Relaxed surfaces of PtTe (R-3m)

Miller indices refer to the conventional cell with roughly a = 4.0 Å, c = 20.2 Å. A slab's termination, or an adsorbate's site, needn't be the most stable one. Unless it was free, the lattice is the bulk crystal's, which may come from another functional.

A (0001) slab with O added as an adsorbate (OPt12Te12), relaxed in RPBE with the first 15 atoms held:
25
Lattice="0 6.8918 0 -5.9684 3.4459 0 0 0 25.1888" pbc="T T F"
Te 0 0 5.74
Te -1.989 3.446 5.74
Te -3.979 6.892 5.74
Pt -3.979 2.297 7.009
Pt 0 2.297 7.009
Pt -1.989 5.743 7.009
Pt -1.989 1.149 8.539
Pt -3.979 4.595 8.539
Pt 0 4.595 8.539
Te 0 0 9.829
Te -1.989 3.446 9.829
Te -3.979 6.892 9.829
Te -3.979 2.297 12.859
Te 0 2.297 12.859
Te -1.989 5.743 12.859
Pt -3.971 4.599 14.135
Pt -0.008 4.599 14.134
Pt -1.989 8.031 14.135
Pt -1.989 3.4 15.683
Pt -5.928 3.469 15.683
Pt -4.02 6.915 15.682
Te -1.991 5.744 16.822
Te -3.978 2.297 16.999
Te 0 2.297 16.999
O -1.996 5.747 18.661

A (0001) slab with O added as an adsorbate (OPt12Te12), relaxed in RPBE with the first 15 atoms held:
25
Lattice="0 6.8918 0 -5.9684 3.4459 0 0 0 25.1888" pbc="T T F"
Te 0 0 5.74
Te -1.989 3.446 5.74
Te -3.979 6.892 5.74
Pt -3.979 2.297 7.009
Pt 0 2.297 7.009
Pt -1.989 5.743 7.009
Pt -1.989 1.149 8.539
Pt -3.979 4.595 8.539
Pt 0 4.595 8.539
Te 0 0 9.829
Te -1.989 3.446 9.829
Te -3.979 6.892 9.829
Te -3.979 2.297 12.859
Te 0 2.297 12.859
Te -1.989 5.743 12.859
Pt -1.978 1.142 14.097
Pt -0.003 4.542 14.166
Pt -3.935 4.624 14.166
Pt -5.933 3.425 15.527
Pt -1.993 3.398 15.699
Pt -3.939 6.919 15.699
Te -4.033 2.329 16.954
Te -0.211 2.12 17.081
Te -1.941 6.015 17.081
O -1.354 0.782 18.204

A (0001) slab with OH added as an adsorbate (HOPt12Te12), relaxed in RPBE with the first 15 atoms held:
26
Lattice="0 6.8918 0 -5.9684 3.4459 0 0 0 25.1888" pbc="T T F"
Te 0 0 5.74
Te -1.989 3.446 5.74
Te -3.979 6.892 5.74
Pt -3.979 2.297 7.009
Pt 0 2.297 7.009
Pt -1.989 5.743 7.009
Pt -1.989 1.149 8.539
Pt -3.979 4.595 8.539
Pt 0 4.595 8.539
Te 0 0 9.829
Te -1.989 3.446 9.829
Te -3.979 6.892 9.829
Te -3.979 2.297 12.859
Te 0 2.297 12.859
Te -1.989 5.743 12.859
Pt -1.986 1.148 14.139
Pt -3.983 4.597 14.143
Pt -5.966 8.038 14.139
Pt -2.052 3.481 15.688
Pt -3.912 6.929 15.699
Pt -5.967 10.263 15.699
Te -0.009 2.305 16.697
Te -3.975 2.3 17.031
Te -1.988 5.737 17.029
O -0.189 2.426 18.738
H -5.374 5.445 19.134
